Relaxed structures: Ti3Ir2In3

In Ti3Ir2In3, every Ti atom was replaced by Sc, Zr or Ta. Each began in the structure of Ti3Ir2In3, and the atoms and the lattice relaxed within its symmetry.

Ti3Ir2In3 (P-62m), relaxed in LDA (VASP):
{"group": "P-62m", "cell": {"a": 7.241, "c": 2.978}, "sites": [["In", "3g", 0, 0.2356, 0.5], ["Ir", "2d", "1/3", "2/3", 0.5], ["Ti", "3f", 0, 0.5841, 0]]}

Ti3Ir2In3 (P-62m), relaxed in MS2 (VASP):
{"group": "P-62m", "cell": {"a": 7.305, "c": 3.013}, "sites": [["In", "3g", 0, 0.2364, 0.5], ["Ir", "2d", "1/3", "2/3", 0.5], ["Ti", "3f", 0, 0.5836, 0]]}

Sc3Ir2In3 (P-62m), relaxed in r2SCAN (our DFT code):
{"group": "P-62m", "cell": {"a": 7.493, "c": 3.248}, "sites": [["In", "3g", 0, 0.2345, 0.5], ["Ir", "2d", "1/3", "2/3", 0.5], ["Sc", "3f", 0, 0.5782, 0]]}

Sc3Ir2In3 (P-62m), relaxed in PBEsol (our DFT code):
{"group": "P-62m", "cell": {"a": 7.441, "c": 3.212}, "sites": [["In", "3g", 0, 0.235, 0.5], ["Ir", "2d", "1/3", "2/3", 0.5], ["Sc", "3f", 0, 0.5794, 0]]}

Sc3Ir2In3 (P-62m), relaxed in LDA (VASP):
{"group": "P-62m", "cell": {"a": 7.376, "c": 3.185}, "sites": [["In", "3g", 0, 0.2347, 0.5], ["Ir", "2d", "1/3", "2/3", 0.5], ["Sc", "3f", 0, 0.58, 0]]}

Sc3Ir2In3 (P-62m), relaxed in MS2 (VASP):
{"group": "P-62m", "cell": {"a": 7.462, "c": 3.239}, "sites": [["In", "3g", 0, 0.2366, 0.5], ["Ir", "2d", "1/3", "2/3", 0.5], ["Sc", "3f", 0, 0.5815, 0]]}

Zr3Ir2In3 (P-62m), relaxed in PBEsol (our DFT code):
{"group": "P-62m", "cell": {"a": 7.444, "c": 3.283}, "sites": [["In", "3g", 0, 0.2323, 0.5], ["Ir", "2d", "1/3", "2/3", 0.5], ["Zr", "3f", 0, 0.5786, 0]]}

Zr3Ir2In3 (P-62m), relaxed in LDA (VASP):
{"group": "P-62m", "cell": {"a": 7.391, "c": 3.269}, "sites": [["In", "3g", 0, 0.2321, 0.5], ["Ir", "2d", "1/3", "2/3", 0.5], ["Zr", "3f", 0, 0.5791, 0]]}

Zr3Ir2In3 (P-62m), relaxed in MS2 (VASP):
{"group": "P-62m", "cell": {"a": 7.459, "c": 3.293}, "sites": [["In", "3g", 0, 0.2329, 0.5], ["Ir", "2d", "1/3", "2/3", 0.5], ["Zr", "3f", 0, 0.5787, 0]]}

Ta3Ir2In3 (P-62m), relaxed in PBEsol (our DFT code):
{"group": "P-62m", "cell": {"a": 7.566, "c": 2.897}, "sites": [["In", "3g", 0, 0.2413, 0.5], ["Ir", "2d", "1/3", "2/3", 0.5], ["Ta", "3f", 0, 0.605, 0]]}

Ta3Ir2In3 (P-62m), relaxed in LDA (VASP):
{"group": "P-62m", "cell": {"a": 7.523, "c": 2.882}, "sites": [["In", "3g", 0, 0.2415, 0.5], ["Ir", "2d", "1/3", "2/3", 0.5], ["Ta", "3f", 0, 0.6061, 0]]}

Ta3Ir2In3 (P-62m), relaxed in MS2 (VASP):
{"group": "P-62m", "cell": {"a": 7.555, "c": 2.898}, "sites": [["In", "3g", 0, 0.2401, 0.5], ["Ir", "2d", "1/3", "2/3", 0.5], ["Ta", "3f", 0, 0.6037, 0]]}

Sc3Ir2In3 (P-62m), held on the lattice of Ti3Ir2In3, relaxed in r2SCAN (our DFT code):
{"group": "P-62m", "cell": {"a": 7.338, "c": 3.03}, "sites": [["In", "3g", 0, 0.2321, 0.5], ["Ir", "2d", "1/3", "2/3", 0.5], ["Sc", "3f", 0, 0.5834, 0]]}

Sc3Ir2In3 (P-62m), held on the lattice of Ti3Ir2In3, relaxed in PBEsol (our DFT code):
{"group": "P-62m", "cell": {"a": 7.299, "c": 2.999}, "sites": [["In", "3g", 0, 0.2325, 0.5], ["Ir", "2d", "1/3", "2/3", 0.5], ["Sc", "3f", 0, 0.5844, 0]]}

Sc3Ir2In3 (P-62m), held on the lattice of Ti3Ir2In3, relaxed in LDA (VASP):
{"group": "P-62m", "cell": {"a": 7.241, "c": 2.978}, "sites": [["In", "3g", 0, 0.2322, 0.5], ["Ir", "2d", "1/3", "2/3", 0.5], ["Sc", "3f", 0, 0.5849, 0]]}

Sc3Ir2In3 (P-62m), held on the lattice of Ti3Ir2In3, relaxed in MS2 (VASP):
{"group": "P-62m", "cell": {"a": 7.304, "c": 3.012}, "sites": [["In", "3g", 0, 0.2327, 0.5], ["Ir", "2d", "1/3", "2/3", 0.5], ["Sc", "3f", 0, 0.5848, 0]]}
